Monoclinic Mg2Se3S from first principles

Mg2Se3S was modelled from MgSe2 (R-3m; itself a constructed crystal) by replacing 25% of the Se by S in an ordered pattern.

Method
The geometry is from r2SCAN (our DFT code, 500 eV cutoff) under symmetry constraints. Values from the hybrid HSE06 (our DFT code), PBEsol (our DFT code) and the machine-learned potential PET-MAD-S 1.6 follow a separate relaxation.

Computing times, on virtual CPUs of a shared AMD EPYC server
Method | k-points | One run
r2SCAN (our DFT code) | 9×7×6 | 95 s on 1 CPU
PBEsol (our DFT code) | 9×7×6 | 71 s on 1 CPU
r2SCAN+D4 (VASP) | 9×7×6 | not given
HSE06 (our DFT code) | 4×3×3 | 63 s on 1 CPU
PET-MAD-S 1.6 | n/a | under 1 s on 1 CPU
One run is the wall time to compute the 6-atom cell from scratch, at fixed geometry with those k-points, plus any analysis of its bands, orbitals and charges, which differs between methods. Semilocal runs correct the energies, forces and stresses of HSE06 (our DFT code) for a coarse k-mesh, and a single run's time leaves them out.

The formation energy's elemental references include the S8 molecule. The HSE06 k-mesh is coarse, which can put its gap about 0.05 eV off.

Structure
Monoclinic, Pm (No. 6), with a = 5.398 Å, b = 4.121 Å, c = 6.784 Å, β = 109.3°
Mg 1a (0.986, 0, 0.995), 1b (0.505, 1/2, 0.510)
S 1b (0.660, 1/2, 0.921)
Se 1a (0.162, 0, 0.417), 1b (0.350, 1/2, 0.077), 1a (0.837, 0, 0.579)

Stability
At 0 K, r2SCAN finds no imaginary vibration at the zone centre, though PBEsol finds it unstable against strain.

Properties
Property | r2SCAN | HSE06 | PBEsol | PET-MAD-S 1.6
Band gap (eV) | 0.46 | 1.02 | 0.00 | n/a
Formation energy (eV/atom) | −0.900 | −0.860 | −0.754 | −0.923
Volume per atom (Å³) | 23.74 | 23.72 | 23.41 | 23.53
Harmonic-mean electron mass (m_e) | 0.179 | 0.210 | n/a | n/a

In r2SCAN the gap is indirect; the valence edge is mainly Se p.